Relaxed point defects in Cu3AgI4 (I-42m)

Each is one defect in a periodic cell, named by the atoms that it adds and removes. Nearby atoms may have rearranged, and its site needn't be the most stable one. Unless it was free, the lattice is the bulk crystal's, which may come from another functional.

One interstitial H atom (Ag6Cu18HI24, charge +1), loosely relaxed in r2SCAN:
49
Lattice="3.0856 -9.2569 -6.1287 3.0856 9.2569 -6.1287 9.2569 -3.0856 6.1287" pbc="T T T"
Cu 6.201 -3.099 -9.178
Cu 9.381 -0.097 -9.152
Cu 5.893 3.453 -8.836
I 4.551 -4.537 -7.744
I 7.841 -1.65 -7.746
I 4.541 1.597 -7.709
Ag 6.311 -6.083 -6.232
Ag 12.338 -0.037 -6.166
Cu 9.295 -3.09 -6.119
Cu 3.144 -3.049 -6.144
Ag 6.259 -0.02 -6.102
Cu 9.307 3.042 -6.107
Cu 3.105 3.097 -6.097
Ag 6.178 6.161 -6.116
I 4.73 -7.956 -4.663
I 7.851 -4.536 -4.505
I 14.008 -4.545 -4.502
I 4.572 -1.63 -4.522
I 10.73 -1.627 -4.514
I 7.845 1.636 -4.504
I 4.57 4.533 -4.503
H 3.783 -6.8 -3.555
Cu 9.31 -6.178 -3.074
Cu 12.336 -3.105 -3.09
Cu 6.238 -3.045 -3.098
Cu 3.129 0.011 -3.078
Cu 9.289 0.003 -3.05
Cu 6.212 3.087 -3.06
Cu 12.33 3.092 -3.055
Cu 9.293 6.13 -3.055
I 10.918 -10.897 -1.633
I 7.653 -7.618 -1.64
I 4.813 -4.693 -1.598
I 10.92 -4.723 -1.619
I 1.491 -1.459 -1.637
I 7.666 -1.451 -1.618
I 4.77 1.431 -1.632
I 10.925 1.442 -1.606
I 7.648 4.718 -1.61
Cu 12.316 6.106 -0.055
Ag 9.303 -3.078 -0.002
Cu 6.231 0.008 -0.012
Ag 9.28 3.078 -0.004
I 10.874 -7.581 1.56
I 7.654 -4.723 1.592
I 4.788 -1.48 1.586
I 10.922 -1.452 1.62
I 7.655 1.443 1.614
Cu 9.288 -0.001 3.06

One interstitial H atom (Ag6Cu18HI24, charge -1), loosely relaxed in r2SCAN:
49
Lattice="3.0856 -9.2569 -6.1287 3.0856 9.2569 -6.1287 9.2569 -3.0856 6.1287" pbc="T T T"
Cu 6.21 3.005 -9.185
Cu 9.284 -0.033 -9.116
I 7.861 -1.699 -7.747
I 4.558 1.721 -7.662
I 4.536 -4.563 -7.565
Ag 6.205 -0.034 -6.258
Cu 3.111 -9.174 -6.154
Cu 9.315 -3.102 -6.154
Ag 6.259 -6.189 -6.079
Cu 3.079 -3.021 -6.061
Ag 12.406 -0.069 -6.129
Cu 9.236 3.08 -6.091
I 4.624 -7.837 -4.508
I 7.83 -4.493 -4.489
I 14.024 -4.348 -4.457
I 10.73 -1.673 -4.504
I 4.581 -1.608 -4.5
I 7.796 1.587 -4.526
I 4.732 4.48 -4.46
Cu 2.385 5.557 -3.753
Cu 6.168 -3.082 -3.056
Cu 9.23 -0.057 -3.114
Cu 9.175 -6.112 -2.961
Cu 12.39 -2.974 -2.952
Cu 3.111 -0.068 -3.011
Cu 6.267 2.991 -2.965
Cu 9.262 6.113 -2.95
I 10.957 1.395 -1.815
I 10.915 -10.899 -1.653
I 4.755 -4.743 -1.635
I 10.925 -4.715 -1.61
I 1.451 -1.486 -1.585
I 7.621 -1.463 -1.601
I 4.717 1.404 -1.594
I 7.628 -7.635 -1.534
I 7.689 4.604 -1.523
Ag 3.126 -3.106 -0.039
Ag 9.218 -3.14 -0.038
Cu 6.114 -0.099 0.019
Ag 9.375 2.991 0.086
Cu 11.677 0.657 0.638
H 10.616 1.73 1.3
I 10.947 -7.647 1.612
I 7.608 -4.731 1.621
I 10.878 -1.63 1.634
I 4.724 -1.534 1.669
I 7.399 1.451 1.658
Cu 9.833 0.742 2.343
Cu 9.323 -6.153 2.996

One interstitial H atom (Ag6Cu18HI24, atomic moments summing to 0.9 μB), relaxed in r2SCAN:
49
Lattice="3.0856 -9.2569 -6.1287 3.0856 9.2569 -6.1287 9.2569 -3.0856 6.1287" pbc="T T T"
Cu 6.211 3.008 -9.175
Cu 9.265 -0.035 -9.111
I 7.829 -1.693 -7.756
I 4.538 1.715 -7.675
I 4.553 -4.56 -7.571
Ag 6.197 -0.016 -6.264
Cu 3.11 -9.166 -6.157
Cu 9.304 -3.063 -6.159
Cu 9.263 3.082 -6.098
Ag 6.27 -6.219 -6.048
I 4.602 -7.84 -4.495
I 7.826 -4.483 -4.504
I 13.987 -4.391 -4.486
I 4.58 -1.619 -4.54
I 10.731 -1.646 -4.51
I 7.788 1.6 -4.532
I 4.708 4.507 -4.468
Cu 2.428 5.606 -3.707
Cu 6.158 -3.075 -3.057
Cu 9.231 -0.043 -3.115
Cu 9.166 -6.115 -2.978
Cu 12.359 -2.985 -2.951
Cu 3.129 -0.111 -3.026
Cu 6.266 3.014 -2.943
Cu 9.265 6.121 -2.947
I 10.933 -10.884 -1.664
I 10.912 1.434 -1.749
I 7.63 -7.641 -1.554
I 4.756 -4.749 -1.631
I 10.914 -4.722 -1.628
I 1.443 -1.481 -1.585
I 7.618 -1.448 -1.614
I 4.715 1.398 -1.601
I 7.703 4.622 -1.501
Ag 9.189 -3.158 -0.054
Ag 3.156 -3.082 -0.053
Ag 9.325 -9.325 -0.008
Cu 12.299 -6.107 0.042
Cu 6.12 -0.107 0.014
Ag 9.378 2.97 0.11
Cu 11.718 0.602 0.571
H 10.7 1.661 1.376
I 10.939 -7.652 1.617
I 7.614 -4.733 1.638
I 10.876 -1.621 1.632
I 7.463 1.462 1.627
I 4.725 -1.52 1.674
Cu 9.814 0.69 2.403
Cu 9.328 -6.156 3.009
